Relaxed crystal structures

La4O4(SO4)S (C2), relaxed in r2SCAN:
{"group": "C2", "cell": {"a": 14.102, "b": 4.316, "c": 8.214, "beta": 106.73}, "sites": [["La", "4c", 0.1603, 0.5045, 0.3378], ["La", "4c", 0.1674, 0.5, 0.8271], ["S", "2a", 0, 0.034, 0], ["S", "2b", 0, 0.6519, 0.5], ["O", "4c", 0.2413, -0.0008, 0.3764], ["O", "4c", 0.2434, -0.0115, 0.8659], ["O", "4c", -0.0016, 0.2326, 0.1467], ["O", "4c", 0.0897, 0.84, 0.0463]]}
